Relaxed structures from a DFT study of interstitial H in amorphous In-Zn oxide (In:Zn = 1:1)

They can include metastable forms and reference structures, such as a clean host or a free molecule. Learned potentials proposed many of the starting structures, and made any amorphous part.

A periodic cell (HIn36O90Zn36, charge +1), relaxed in HSE06:
163
Lattice="12.6765 0 0 0 12.6765 0 0 0 12.6765" pbc="T T T"
O 12.64 1.486 0.07
O 11.915 4.93 0.085
O 11.537 9.155 0.139
Zn 12.496 10.914 0.086
Zn 1.808 1.78 0.483
O 8.664 5.004 0.607
Zn 7.054 10.293 0.801
In 1.115 5.288 0.92
O 0.927 7.453 0.917
O 5.693 6.592 1.028
In 4.401 4.948 1.184
Zn 10.439 5.015 1.403
Zn 7.658 6.436 1.393
O 3.459 9.845 1.474
O 9.646 0.37 1.614
Zn 11.611 0.992 1.643
O 8.921 9.691 1.699
O 4.967 1.187 1.843
O 10.972 3.076 1.838
Zn 11.934 8.07 1.764
Zn 2.454 8.189 1.785
O 12.229 11.718 1.817
In 4.04 11.903 1.817
O 2.37 0.474 1.879
O 7.537 2.415 1.937
O 1.772 3.269 1.855
O 10.485 6.806 2.233
O 6.183 11.314 2.152
Zn 6.827 0.588 2.274
O 3.422 6.522 2.51
In 10.308 11.14 2.462
Zn 9.412 2.21 2.607
Zn 3.363 2.311 2.69
Zn 5.289 7.369 2.736
O 0.462 5.553 2.849
O 4.769 3.871 2.974
Zn 1.001 12.469 2.958
O 7.503 7.018 3.245
O 11.254 9.289 3.244
In 0.103 3.439 3.273
In 9.264 8.301 3.303
Zn 6.785 3.454 3.407
O 12.456 1.357 3.566
O 1.761 8.522 3.656
Zn 11.386 6.158 3.903
O 5.093 8.796 3.939
Zn 3.3 9.69 3.889
In 2.017 6.323 4.111
In 6.405 10.525 4.092
O 3.949 11.594 4.063
Zn 0.203 9.613 4.248
O 6.818 0.095 4.259
O 8.581 2.67 4.343
O 11.156 4.303 4.273
O 10.221 12.035 4.34
O 3.36 1.822 4.566
O 8.313 9.773 4.551
O 0.828 11.434 4.596
Zn 4.563 4.607 4.829
In 4.972 0.703 4.921
O 6.516 4.635 4.935
O 1.373 4.179 4.952
O 9.835 7.069 4.996
In 7.905 6.189 5.178
O 0.176 6.681 5.233
In 11.87 0.313 5.298
O 3.732 6.282 5.493
In 8.109 1.112 5.625
In 10.06 3.534 5.738
H 0.194 7.567 5.652
In 9.476 10.902 5.891
In 2.504 11.722 5.914
In 4.792 8.215 6.005
O 3.137 9.617 5.971
In 2.144 2.676 6.07
O 6.034 10.093 6.12
O 1.147 0.827 6.231
O 12.52 9.052 6.176
O 10.196 1.53 6.264
O 6.323 2.031 6.377
Zn 0.339 5.083 6.431
O 6.778 7.408 6.436
Zn 10.844 7.913 6.391
O 3.93 3.579 6.717
O 8.678 4.805 6.668
O 4.405 12.619 6.807
Zn 6.872 3.941 6.852
Zn 7.649 9.083 6.93
O 8.081 12.145 6.936
Zn 1.665 9.039 6.973
O 11.047 11.879 6.99
O 11.444 4.254 7.183
O 9.57 9.237 7.207
Zn 12.117 10.425 7.523
In 3.659 5.492 7.689
O 1.614 5.806 7.684
O 1.327 11.23 7.711
In 6.061 11.407 7.68
In 4.793 1.948 7.85
O 4.475 7.521 8.019
O 1.324 2.854 8.077
O 5.849 5.003 8.136
Zn 9.964 5.485 8.114
O 11.369 7.033 8.083
In 9.857 0.602 8.217
In 1.057 0.669 8.329
In 6.525 7.016 8.561
O 8.471 2.108 8.662
O 6.703 9.514 8.697
Zn 0.584 6.978 8.787
O 1.737 8.586 8.802
O 3.122 1.267 8.927
In 12.138 3.355 8.923
O 8.591 6.778 8.955
O 11.75 1.24 9.095
In 10.147 8.268 9.234
Zn 3.661 8.607 9.382
O 11.797 9.918 9.372
O 6.012 12.22 9.561
O 5.531 2.386 9.713
Zn 7.161 1.181 9.848
O 10.611 4.545 9.794
O 3.549 4.826 9.8
In 1.242 10.399 9.8
O 9.026 12.363 9.908
Zn 9.253 3.154 10.048
O 3.447 10.529 9.99
In 2.425 3.087 10.097
Zn 10.44 11.032 10.23
In 5.679 4.398 10.283
O 1.286 12.487 10.262
O 9.129 9.562 10.443
In 3.511 12.603 10.447
In 7.204 10.594 10.473
O 6.253 6.455 10.567
O 0.482 3.318 10.718
O 7.78 4.229 10.747
O 0.721 6.694 10.725
Zn 12.352 0.702 11.003
Zn 11.673 5.745 11.029
Zn 2.703 6.271 11.021
In 8.431 6.177 11.093
O 10.32 7.159 11.118
O 3.736 7.921 11.242
O 3.147 1.858 11.687
O 11.165 11.994 11.726
O 9.751 2.345 11.821
O 7.142 1.312 11.902
Zn 0.437 8.243 11.874
O 1.35 9.998 11.86
Zn 5.747 7.665 11.995
O 5.888 9.625 11.988
In 9.216 0.292 12.126
In 3.719 9.927 12.054
O 8.175 11.19 12.235
O 4.297 12.098 12.309
In 5.112 1.61 12.45
Zn 11.552 3.056 12.383
In 9.545 8.913 12.413
O 5.563 3.718 12.472
O 2.829 5.095 12.542
O 7.925 7.652 12.541
In 7.782 3.232 12.649

A periodic cell (HIn36O90Zn36, charge +1), relaxed in r2SCAN:
163
Lattice="12.6765 0 0 0 12.6765 0 0 0 12.6765" pbc="T T T"
O 11.889 4.944 0.087
O 11.539 9.158 0.122
Zn 12.529 10.892 0.07
Zn 1.771 1.875 0.442
O 8.669 5.039 0.608
Zn 7.022 10.277 0.78
O 0.922 7.455 0.895
In 1.101 5.305 0.961
O 5.675 6.657 0.96
In 4.413 4.981 1.073
Zn 7.656 6.482 1.37
O 3.473 9.829 1.415
Zn 10.417 5.066 1.5
O 9.694 0.401 1.606
Zn 11.673 1 1.618
O 4.928 1.221 1.741
Zn 2.46 8.199 1.737
O 8.877 9.736 1.729
O 2.336 0.531 1.816
Zn 11.938 8.091 1.754
O 12.276 11.747 1.783
In 4.003 11.919 1.767
O 7.538 2.395 1.909
O 10.934 3.121 1.871
O 1.745 3.317 1.851
O 6.152 11.341 2.092
Zn 6.759 0.609 2.222
O 10.512 6.838 2.265
In 10.327 11.173 2.449
O 3.427 6.514 2.536
Zn 9.406 2.177 2.603
Zn 3.381 2.342 2.627
Zn 5.273 7.469 2.631
O 4.825 3.899 2.824
O 0.428 5.611 2.894
Zn 1.046 12.494 2.965
O 7.487 7.041 3.218
O 11.234 9.332 3.188
In 0.105 3.466 3.329
In 9.262 8.322 3.307
Zn 6.81 3.427 3.38
O 12.448 1.376 3.524
O 1.709 8.584 3.545
O 5.051 8.826 3.881
Zn 3.249 9.718 3.86
Zn 11.476 6.255 3.992
In 6.395 10.547 4.041
O 3.919 11.594 4.021
In 1.952 6.415 4.139
O 6.791 0.095 4.21
Zn 0.17 9.654 4.204
O 8.572 2.661 4.317
O 11.137 4.385 4.261
Zn 4.621 4.972 4.401
O 10.226 12.055 4.359
O 3.429 1.958 4.518
O 8.289 9.757 4.625
O 0.836 11.467 4.573
In 4.931 0.698 4.915
O 6.481 4.63 4.866
O 1.36 4.172 4.984
O 9.861 7.072 4.992
In 7.923 6.164 5.139
In 11.904 0.347 5.3
O 0.334 6.885 5.443
O 3.725 6.258 5.479
In 8.133 1.058 5.577
In 10.046 3.559 5.714
O 2.942 9.449 5.928
In 9.611 10.86 5.933
In 4.736 8.234 5.971
In 2.462 11.583 5.999
In 2.204 2.686 6.095
O 12.307 9.319 6.072
O 5.958 10.073 6.054
O 1.158 0.857 6.212
O 10.207 1.566 6.255
O 6.738 7.389 6.346
Zn 11.05 7.857 6.308
O 6.339 1.98 6.379
Zn 0.336 5.171 6.404
O 8.633 4.789 6.647
Zn 1.353 8.427 6.559
Zn 7.679 9.05 6.668
Zn 6.796 3.91 6.785
O 4.408 12.527 6.781
O 8.13 12.109 6.915
O 3.869 3.392 7.101
O 11.094 11.972 7.067
O 11.431 4.315 7.161
O 9.563 9.167 7.162
Zn 12.184 10.483 7.537
In 6.124 11.345 7.633
In 3.72 5.449 7.654
O 1.634 5.651 7.78
O 1.312 11.324 7.77
In 4.882 1.73 7.923
O 4.464 7.503 7.971
O 1.291 2.798 8.143
O 5.899 5.032 8.094
Zn 9.954 5.509 8.077
O 11.401 7.023 8.078
In 9.856 0.663 8.218
In 0.972 0.668 8.333
In 6.547 7.11 8.506
O 1.648 8.551 8.546
O 6.725 9.449 8.622
O 8.434 2.148 8.662
Zn 0.589 6.913 8.789
O 3.103 1.138 8.906
In 12.166 3.46 8.908
O 8.611 6.761 8.916
In 10.125 8.311 9.131
O 11.717 1.375 9.204
Zn 3.544 8.598 9.23
O 11.766 9.931 9.361
O 6.092 12.221 9.486
In 1.217 10.314 9.716
O 5.468 2.344 9.831
O 10.643 4.57 9.824
O 3.633 4.887 9.813
Zn 7.206 1.161 9.864
In 2.654 3.056 9.872
O 3.401 10.499 9.92
O 9.047 12.423 9.931
Zn 9.269 3.183 10.02
In 5.741 4.425 10.211
Zn 10.432 11.059 10.203
O 1.153 12.44 10.299
O 9.109 9.593 10.37
In 7.191 10.566 10.423
O 6.283 6.5 10.522
In 3.295 12.563 10.515
O 0.756 3.677 10.665
O 7.811 4.258 10.73
O 0.713 6.625 10.734
H 0.865 4.616 10.888
Zn 12.246 0.663 11.034
Zn 2.758 6.285 10.98
Zn 11.552 5.847 11.094
In 8.421 6.236 11.072
O 10.289 7.257 11.094
O 3.73 7.931 11.122
O 3.074 1.883 11.633
O 9.69 2.36 11.817
Zn 0.411 8.213 11.846
O 1.345 9.953 11.809
O 11.118 11.95 11.779
O 7.148 1.285 11.902
Zn 5.749 7.698 11.922
O 5.872 9.643 11.94
In 3.7 9.896 11.988
In 9.178 0.283 12.144
O 8.195 11.128 12.223
In 5.087 1.625 12.314
O 4.266 12.082 12.269
O 5.575 3.742 12.406
In 9.519 9.027 12.389
Zn 11.335 3.102 12.534
O 2.787 5.131 12.514
O 7.915 7.716 12.538
In 7.764 3.258 12.639
O 12.591 1.625 12.664

A periodic cell (HIn36O90Zn36, charge +1), relaxed in HSE06:
163
Lattice="12.6765 0 0 0 12.6765 0 0 0 12.6765" pbc="T T T"
In 7.736 3.227 0.093
O 11.519 9.132 0.112
Zn 12.516 10.869 0.05
O 11.771 4.954 0.19
Zn 1.772 1.863 0.447
Zn 7.023 10.326 0.777
In 1.035 5.284 0.944
O 5.678 6.676 0.941
O 0.903 7.432 0.889
In 4.402 5.021 1.064
Zn 7.642 6.42 1.419
O 3.448 9.835 1.355
O 9.762 0.299 1.553
Zn 11.724 0.955 1.589
O 8.314 4.633 1.613
O 4.861 1.188 1.715
Zn 11.895 8.026 1.72
Zn 2.439 8.206 1.718
O 8.888 9.722 1.687
In 3.941 11.903 1.738
O 2.296 0.496 1.789
O 1.733 3.308 1.847
O 12.311 11.71 1.778
O 7.535 2.138 1.907
O 10.963 2.955 1.914
Zn 10.303 4.875 1.959
O 6.085 11.281 2.126
Zn 6.653 0.52 2.274
O 10.482 6.804 2.293
In 10.371 11.133 2.433
O 3.454 6.571 2.52
Zn 9.398 1.974 2.591
Zn 3.42 2.39 2.615
Zn 5.298 7.483 2.644
O 4.858 3.929 2.754
O 0.485 5.593 2.911
Zn 1.05 12.481 2.994
Zn 7.101 3.63 3.154
O 7.449 7.156 3.244
O 11.238 9.3 3.17
In 0.116 3.447 3.331
In 9.264 8.331 3.294
O 1.717 8.601 3.534
O 12.486 1.368 3.566
O 5.033 8.857 3.889
Zn 3.24 9.734 3.876
Zn 11.553 6.319 4.03
O 3.804 11.636 4.038
O 11.032 4.445 4.078
In 2.007 6.445 4.105
In 6.414 10.52 4.063
Zn 0.163 9.648 4.202
O 6.737 0.052 4.268
O 8.632 2.633 4.28
O 10.268 12.036 4.329
Zn 4.7 4.902 4.395
O 3.469 2.021 4.513
O 8.307 9.784 4.616
O 0.807 11.461 4.603
O 6.578 4.641 4.787
In 4.886 0.683 4.911
O 1.283 4.105 5.008
O 9.862 7.106 4.991
In 7.933 6.211 5.119
In 11.906 0.347 5.303
O 3.76 6.217 5.441
O 0.388 6.881 5.408
In 8.082 1.117 5.573
In 10.076 3.578 5.631
In 4.731 8.234 5.949
O 2.946 9.449 5.94
In 9.574 10.931 5.918
In 2.442 11.577 5.997
In 2.208 2.672 6.086
O 12.329 9.312 6.08
O 5.953 10.083 6.063
O 1.188 0.845 6.223
O 10.19 1.6 6.247
O 6.736 7.416 6.324
Zn 11.009 7.925 6.305
O 6.344 2.025 6.401
Zn 0.392 5.194 6.415
O 8.679 4.807 6.59
Zn 1.359 8.426 6.568
Zn 6.833 3.949 6.739
Zn 7.68 9.074 6.689
O 4.411 12.556 6.792
O 8.111 12.163 6.894
O 11.073 12.007 7.05
O 3.857 3.412 7.077
O 11.46 4.309 7.093
O 9.567 9.24 7.157
Zn 12.171 10.523 7.508
In 6.127 11.375 7.616
In 3.734 5.442 7.655
O 1.665 5.697 7.788
O 1.307 11.336 7.772
In 4.878 1.78 7.911
O 4.448 7.503 7.937
Zn 9.988 5.519 8.016
O 11.398 7.042 8.042
O 1.305 2.804 8.145
O 5.927 5.035 8.094
In 9.864 0.727 8.212
In 1.003 0.685 8.334
In 6.516 7.123 8.448
O 1.629 8.562 8.56
O 6.725 9.46 8.607
O 8.472 2.205 8.736
O 8.608 6.822 8.804
Zn 0.572 6.923 8.805
O 3.127 1.166 8.929
In 12.165 3.463 8.865
In 10.158 8.358 9.096
O 11.739 1.393 9.177
Zn 3.523 8.599 9.21
O 11.75 9.951 9.334
O 6.13 12.208 9.473
In 1.207 10.327 9.702
O 5.518 2.39 9.784
O 10.647 4.572 9.775
O 3.666 4.873 9.821
Zn 7.212 1.168 9.859
In 2.647 3.071 9.89
O 3.394 10.507 9.918
O 9.088 12.453 9.91
Zn 9.258 3.226 10.128
In 5.787 4.428 10.235
Zn 10.409 11.056 10.209
O 1.162 12.448 10.282
O 9.089 9.561 10.396
In 7.177 10.555 10.411
O 6.292 6.526 10.458
In 3.283 12.569 10.517
O 0.754 3.756 10.618
O 0.694 6.586 10.739
H 0.869 4.711 10.76
In 8.423 6.36 10.874
Zn 12.243 0.665 11.011
O 7.881 4.371 10.97
Zn 2.757 6.27 10.989
O 10.324 7.262 11.001
O 3.735 7.925 11.099
Zn 11.521 5.793 11.151
O 3.091 1.888 11.63
Zn 0.41 8.195 11.841
O 1.322 9.932 11.766
O 11.123 11.953 11.762
O 7.129 1.315 11.874
O 9.648 2.384 11.906
Zn 5.716 7.658 11.907
O 5.912 9.594 11.936
In 3.727 9.891 11.955
In 9.17 0.287 12.133
O 8.15 11.168 12.186
O 4.265 12.062 12.243
In 5.091 1.629 12.325
O 5.569 3.746 12.403
In 9.517 8.971 12.389
O 2.758 5.158 12.547
O 12.599 1.643 12.621
Zn 11.317 3.106 12.614
O 8.044 7.521 12.566

A periodic cell (HIn36O90Zn36, charge +1), relaxed in r2SCAN:
163
Lattice="12.6765 0 0 0 12.6765 0 0 0 12.6765" pbc="T T T"
O 12.61 1.539 0.089
O 11.881 4.928 0.086
Zn 12.536 10.924 0.105
O 11.551 9.173 0.187
Zn 1.759 1.707 0.61
O 8.662 5.034 0.59
Zn 7.07 10.275 0.819
In 1.119 5.259 0.876
O 0.938 7.423 0.888
In 4.401 4.982 1.036
O 5.667 6.651 0.958
Zn 10.42 5.03 1.445
Zn 7.654 6.473 1.377
O 3.52 9.806 1.452
O 9.661 0.367 1.653
Zn 11.629 0.969 1.685
Zn 2.46 8.199 1.732
O 4.98 1.183 1.821
O 10.941 3.076 1.848
Zn 11.947 8.052 1.792
O 8.89 9.686 1.752
O 12.25 11.719 1.834
In 4.056 11.879 1.839
O 2.355 0.392 1.915
O 7.553 2.395 1.924
O 1.817 3.272 1.865
O 6.191 11.328 2.142
O 10.467 6.813 2.23
Zn 6.826 0.592 2.319
O 3.381 6.462 2.467
In 10.326 11.116 2.485
Zn 9.411 2.183 2.645
Zn 3.485 2.364 2.585
Zn 5.244 7.454 2.628
O 4.864 3.934 2.799
O 0.394 5.517 2.778
Zn 1.027 12.382 3.022
O 7.458 7.018 3.224
In 0.084 3.436 3.28
In 9.25 8.286 3.343
O 11.246 9.271 3.269
Zn 6.804 3.424 3.394
O 12.487 1.343 3.565
O 1.732 8.529 3.569
Zn 11.363 6.144 3.908
O 5.064 8.8 3.902
Zn 3.251 9.673 3.917
In 1.861 6.365 4.101
In 6.402 10.521 4.087
O 3.945 11.544 4.118
O 6.812 0.067 4.289
O 11.093 4.273 4.258
Zn 0.18 9.509 4.339
O 3.557 1.922 4.44
O 8.536 2.631 4.363
Zn 4.623 5.009 4.374
O 10.24 12.02 4.375
O 0.794 11.378 4.642
O 8.281 9.734 4.65
O 6.461 4.619 4.89
In 4.956 0.625 5.032
O 1.324 4.209 4.954
O 9.804 7.035 5.018
In 7.89 6.156 5.165
O 0.046 6.763 5.195
In 11.919 0.292 5.319
O 3.714 6.295 5.422
In 8.099 1.078 5.679
In 10.015 3.537 5.761
In 2.273 2.655 5.856
In 9.579 10.857 5.945
In 4.77 8.232 5.989
O 2.98 9.425 5.992
O 5.96 10.104 6.109
In 2.439 11.533 6.05
O 1.26 0.82 6.198
O 12.557 9.133 6.245
O 10.234 1.537 6.282
Zn 11.137 7.781 6.263
Zn 0.252 5.239 6.383
O 6.744 7.402 6.388
O 6.27 1.964 6.46
O 8.596 4.765 6.683
Zn 6.752 3.901 6.797
Zn 1.583 8.265 6.79
Zn 7.693 9.058 6.761
O 4.326 12.588 6.933
H 0.181 2.929 7.024
O 3.792 3.487 6.968
O 8.13 12.103 6.975
O 11.116 11.904 7.062
O 11.404 4.31 7.221
O 9.613 9.148 7.153
O 1.652 6.209 7.438
In 3.67 5.497 7.616
Zn 12.231 10.433 7.553
O 0.923 2.942 7.654
In 6.082 11.366 7.706
O 1.316 11.378 7.836
In 4.7 1.888 7.976
O 4.461 7.533 8.001
O 5.845 5.026 8.101
Zn 9.901 5.522 8.088
O 11.395 6.994 8.095
In 9.88 0.601 8.233
In 1.018 0.744 8.348
In 6.526 7.103 8.542
O 8.457 2.107 8.64
O 6.737 9.463 8.659
O 1.715 8.619 8.766
O 8.591 6.791 8.932
Zn 0.538 7.025 8.859
O 2.9 1.53 9.088
In 12.036 3.469 9.068
In 10.142 8.315 9.134
O 11.747 1.336 9.164
Zn 3.618 8.673 9.299
O 11.794 9.922 9.397
O 6.087 12.216 9.565
Zn 7.191 1.165 9.841
O 5.483 2.339 9.837
O 3.554 4.962 9.756
In 1.239 10.396 9.794
O 10.505 4.633 9.866
Zn 9.219 3.149 10.027
O 3.447 10.606 9.965
O 9.057 12.394 9.952
In 5.714 4.426 10.213
Zn 10.464 11.046 10.239
O 1.199 12.496 10.336
O 9.135 9.582 10.398
In 3.321 0.01 10.528
In 2.563 3.322 10.55
O 6.277 6.478 10.546
In 7.237 10.585 10.463
O 0.553 3.453 10.699
O 7.779 4.234 10.73
O 0.723 6.702 10.754
Zn 12.294 0.719 11.047
Zn 2.715 6.39 10.974
Zn 11.634 5.821 11.084
In 8.463 6.199 11.069
O 10.333 7.241 11.103
O 3.769 7.973 11.187
O 9.743 2.355 11.805
O 11.164 11.981 11.776
O 7.199 1.286 11.899
O 3.135 1.842 11.87
Zn 5.788 7.717 11.936
Zn 0.407 8.272 11.879
O 1.372 10 11.879
O 5.912 9.664 11.977
In 3.742 9.961 12.02
In 9.219 0.283 12.166
O 8.247 11.125 12.265
O 4.295 12.112 12.304
In 5.173 1.56 12.416
O 5.559 3.715 12.404
O 2.785 4.976 12.359
In 9.547 8.975 12.403
Zn 11.45 3.067 12.475
O 7.927 7.684 12.528
In 7.786 3.248 12.643

A periodic cell (HIn36O90Zn36, charge +1), relaxed in HSE06:
163
Lattice="12.6765 0 0 0 12.6765 0 0 0 12.6765" pbc="T T T"
O 12.632 1.58 0.035
In 7.746 3.227 0.101
Zn 12.531 10.906 0.095
O 11.748 4.936 0.19
O 11.539 9.148 0.174
Zn 1.779 1.695 0.629
Zn 7.069 10.322 0.811
In 1.045 5.243 0.859
O 5.663 6.681 0.941
O 0.919 7.4 0.878
In 4.385 5.031 1.018
Zn 7.624 6.409 1.443
O 3.531 9.779 1.379
O 9.737 0.287 1.601
Zn 11.693 0.922 1.646
O 8.326 4.625 1.597
Zn 2.436 8.208 1.711
O 8.899 9.675 1.691
O 2.254 0.231 1.787
O 4.869 1.154 1.794
Zn 10.325 4.871 1.804
Zn 11.922 8.011 1.764
O 12.259 11.679 1.833
In 3.989 11.845 1.797
O 7.526 2.137 1.922
O 10.971 2.937 1.903
O 1.829 3.246 1.88
O 6.113 11.272 2.171
O 10.456 6.788 2.255
Zn 6.682 0.513 2.367
O 3.404 6.51 2.459
In 10.347 11.09 2.469
Zn 9.395 1.988 2.623
Zn 3.564 2.481 2.594
Zn 5.231 7.498 2.617
O 4.935 3.996 2.731
O 0.456 5.5 2.797
Zn 1.022 12.349 3.045
Zn 7.093 3.633 3.166
O 11.241 9.253 3.244
In 0.101 3.421 3.293
O 7.434 7.139 3.258
In 9.254 8.302 3.323
O 1.732 8.549 3.548
O 12.531 1.337 3.599
Zn 11.443 6.224 3.947
O 5.038 8.836 3.912
Zn 3.231 9.69 3.942
O 11.032 4.347 4.119
In 1.921 6.377 4.071
In 6.42 10.493 4.105
O 3.81 11.589 4.147
O 6.751 0.025 4.335
O 8.601 2.608 4.322
Zn 0.169 9.51 4.327
O 10.261 12.014 4.35
O 3.595 1.987 4.437
Zn 4.727 4.978 4.37
O 8.309 9.771 4.63
O 0.756 11.377 4.673
O 6.573 4.636 4.814
In 4.908 0.616 5.03
O 1.285 4.155 4.969
O 9.824 7.081 5.016
In 7.915 6.209 5.149
O 0.156 6.789 5.209
In 11.914 0.297 5.314
O 3.747 6.257 5.394
In 8.057 1.127 5.652
In 10.049 3.557 5.679
In 2.282 2.643 5.857
In 9.559 10.918 5.936
In 4.757 8.232 5.973
O 2.967 9.414 6.001
In 2.416 11.527 6.046
O 5.953 10.111 6.112
O 1.297 0.813 6.205
O 12.529 9.157 6.237
O 10.217 1.574 6.275
Zn 11.107 7.839 6.273
Zn 0.313 5.247 6.388
O 6.742 7.43 6.363
O 6.279 2.005 6.467
O 8.647 4.786 6.627
Zn 6.792 3.933 6.748
Zn 1.544 8.254 6.766
Zn 7.694 9.08 6.78
O 8.121 12.158 6.945
O 4.35 12.614 6.942
H 0.194 2.934 7.018
O 3.774 3.487 6.986
O 11.103 11.951 7.05
O 11.44 4.3 7.16
O 9.61 9.22 7.155
O 1.681 6.189 7.478
Zn 12.214 10.475 7.535
In 3.685 5.483 7.634
O 0.927 2.924 7.654
In 6.103 11.396 7.681
O 1.309 11.387 7.834
In 4.713 1.909 7.972
Zn 9.943 5.529 8.027
O 4.452 7.526 7.971
O 5.878 5.027 8.097
O 11.393 7.015 8.07
In 9.884 0.669 8.227
In 1.034 0.752 8.341
In 6.503 7.111 8.481
O 6.746 9.48 8.645
O 8.49 2.163 8.721
O 1.684 8.626 8.747
O 8.596 6.85 8.818
Zn 0.531 7.019 8.866
In 12.042 3.482 9.04
O 2.917 1.521 9.098
In 10.17 8.366 9.107
O 11.77 1.367 9.163
Zn 3.581 8.661 9.27
O 11.771 9.943 9.377
O 6.128 12.211 9.537
Zn 7.194 1.175 9.842
O 5.522 2.392 9.794
O 10.503 4.631 9.819
O 3.6 4.947 9.784
In 1.228 10.396 9.776
O 9.106 12.417 9.927
O 3.434 10.604 9.959
Zn 9.203 3.189 10.14
In 5.76 4.433 10.236
Zn 10.441 11.041 10.265
O 1.191 12.492 10.313
In 7.225 10.581 10.45
In 3.287 0.004 10.543
In 2.566 3.317 10.531
O 6.305 6.504 10.476
O 9.117 9.547 10.453
O 0.582 3.629 10.641
O 0.703 6.692 10.757
In 8.478 6.304 10.869
Zn 12.286 0.705 11.037
O 7.843 4.341 10.972
Zn 2.689 6.368 10.979
O 10.371 7.235 11.016
Zn 11.634 5.761 11.122
O 3.767 7.956 11.151
O 1.352 9.989 11.84
O 11.158 11.986 11.782
O 7.169 1.337 11.871
O 3.141 1.847 11.851
O 9.687 2.382 11.904
Zn 5.762 7.671 11.912
Zn 0.406 8.265 11.87
O 5.957 9.601 11.965
In 3.78 9.943 11.975
In 9.201 0.296 12.159
O 8.152 11.213 12.225
O 4.314 12.095 12.262
In 5.165 1.56 12.419
O 5.539 3.724 12.403
O 2.746 4.998 12.399
In 9.562 8.873 12.412
Zn 11.401 3.065 12.574
O 8.059 7.458 12.562

A periodic cell (HIn36O90Zn36, charge -1), relaxed in r2SCAN:
163
Lattice="12.6765 0 0 0 12.6765 0 0 0 12.6765" pbc="T T T"
In 7.891 3.183 0.033
O 0.006 1.497 0.074
O 11.86 4.952 0.118
Zn 12.539 10.979 0.112
O 11.468 9.262 0.19
Zn 1.854 1.688 0.539
O 8.656 5.007 0.662
O 0.858 7.488 0.813
Zn 7.091 10.316 0.831
In 1.115 5.335 0.857
O 5.631 6.572 0.994
In 4.317 4.917 1.123
Zn 7.605 6.434 1.4
O 3.482 9.866 1.407
Zn 10.425 4.995 1.472
Zn 2.369 8.299 1.642
O 9.676 0.352 1.651
Zn 11.643 0.993 1.662
O 8.894 9.685 1.715
O 4.956 1.241 1.783
O 10.946 3.015 1.813
O 1.853 3.308 1.791
Zn 11.894 8.085 1.762
In 4.086 11.918 1.809
O 2.378 0.444 1.946
O 12.263 11.734 1.852
O 7.558 2.423 2.006
O 6.234 11.388 2.123
O 10.436 6.834 2.188
O 3.225 6.495 2.273
Zn 6.774 0.642 2.356
In 10.322 11.117 2.499
Zn 5.08 7.399 2.61
Zn 9.423 2.161 2.697
Zn 3.431 2.324 2.696
O 0.393 5.529 2.754
O 4.752 3.932 2.96
Zn 1.027 12.446 3.049
In 0.101 3.439 3.232
O 7.476 6.988 3.235
In 9.207 8.306 3.322
O 11.241 9.279 3.257
Zn 6.723 3.456 3.396
O 1.715 8.586 3.507
O 12.468 1.357 3.574
Zn 11.344 6.183 3.847
O 5.04 8.763 3.858
Zn 3.252 9.691 3.888
In 1.877 6.413 4.041
O 4.081 11.49 3.981
O 11.045 4.299 4.138
In 6.301 10.562 4.099
O 6.714 0.144 4.334
Zn 0.172 9.541 4.324
O 8.545 2.588 4.421
O 10.277 11.994 4.394
O 8.266 9.843 4.498
O 3.364 1.877 4.584
O 0.858 11.4 4.66
Zn 4.522 4.658 4.838
O 1.294 4.21 4.908
O 6.495 4.554 4.963
O 9.792 7.07 4.99
In 4.856 0.653 5.143
In 7.908 6.125 5.133
O 0.016 6.83 5.093
O 3.663 6.362 5.285
In 11.887 0.302 5.369
In 10.097 3.485 5.697
In 8.012 1.087 5.761
In 4.767 8.121 5.94
In 9.46 10.851 5.931
O 2.98 9.351 5.961
In 2.097 2.731 6.059
O 6.02 9.934 6.112
In 2.417 11.43 6.116
Zn 0.195 5.263 6.239
Zn 11.116 7.81 6.222
O 12.521 9.176 6.234
O 1.054 0.923 6.274
O 10.21 1.505 6.297
O 6.745 7.284 6.421
O 6.161 1.961 6.57
O 3.851 3.826 6.612
O 8.723 4.769 6.63
Zn 1.541 8.275 6.744
Zn 6.994 3.827 6.816
O 4.283 12.179 6.754
Zn 7.626 8.973 6.923
O 8.005 12.066 6.974
O 11.478 4.275 7.112
O 9.539 9.126 7.147
O 10.999 11.841 7.077
O 1.499 6.295 7.306
Zn 12.179 10.44 7.587
In 5.973 11.282 7.691
In 3.387 5.522 7.806
O 1.242 11.401 7.839
O 11.364 7 8.046
O 4.468 7.385 7.997
In 4.75 2.543 8.148
O 1.412 3.03 8.123
Zn 9.953 5.487 8.062
O 6.067 4.725 8.234
In 9.954 0.624 8.258
In 1.202 0.828 8.389
In 6.504 6.842 8.522
O 8.48 2.099 8.619
O 3.301 1.156 8.667
O 1.732 8.649 8.742
O 6.636 9.393 8.699
Zn 0.515 7.075 8.844
In 12.189 3.428 8.884
O 8.576 6.726 8.947
In 10.119 8.275 9.123
O 11.823 1.32 9.151
Zn 3.64 8.59 9.293
O 3.872 4.12 9.446
O 11.8 9.893 9.43
H 2.576 6.066 9.512
O 6.038 12.11 9.598
O 10.591 4.554 9.739
Zn 7.271 1.03 9.846
In 1.301 10.46 9.774
O 3.514 10.53 9.913
O 9.051 12.422 9.947
O 5.647 2.152 10.045
Zn 9.287 3.119 10.02
Zn 10.442 11.027 10.229
O 9.11 9.563 10.348
O 1.421 12.576 10.315
In 3.719 12.65 10.274
In 5.805 4.3 10.396
In 7.177 10.488 10.47
In 2.372 3.479 10.646
O 6.224 6.401 10.578
O 0.363 3.545 10.79
O 7.874 4.196 10.814
O 0.512 6.822 10.752
Zn 12.428 0.682 11.011
Zn 2.508 6.605 11.032
Zn 11.575 5.729 11.05
In 8.437 6.188 11.096
O 10.293 7.214 11.11
O 3.767 8.014 11.256
O 3.142 1.893 11.744
O 11.204 12.004 11.712
O 9.813 2.337 11.8
Zn 0.219 8.376 11.823
O 1.332 10.038 11.849
O 7.271 1.236 12.027
Zn 5.735 7.671 11.976
O 5.911 9.634 12.027
In 3.74 10.015 12
In 9.256 0.261 12.174
O 8.281 11.077 12.218
O 4.331 12.147 12.243
O 2.764 5.049 12.253
In 5.181 1.591 12.356
Zn 11.576 3.065 12.37
In 9.483 8.976 12.386
O 5.587 3.724 12.523
O 7.879 7.652 12.536
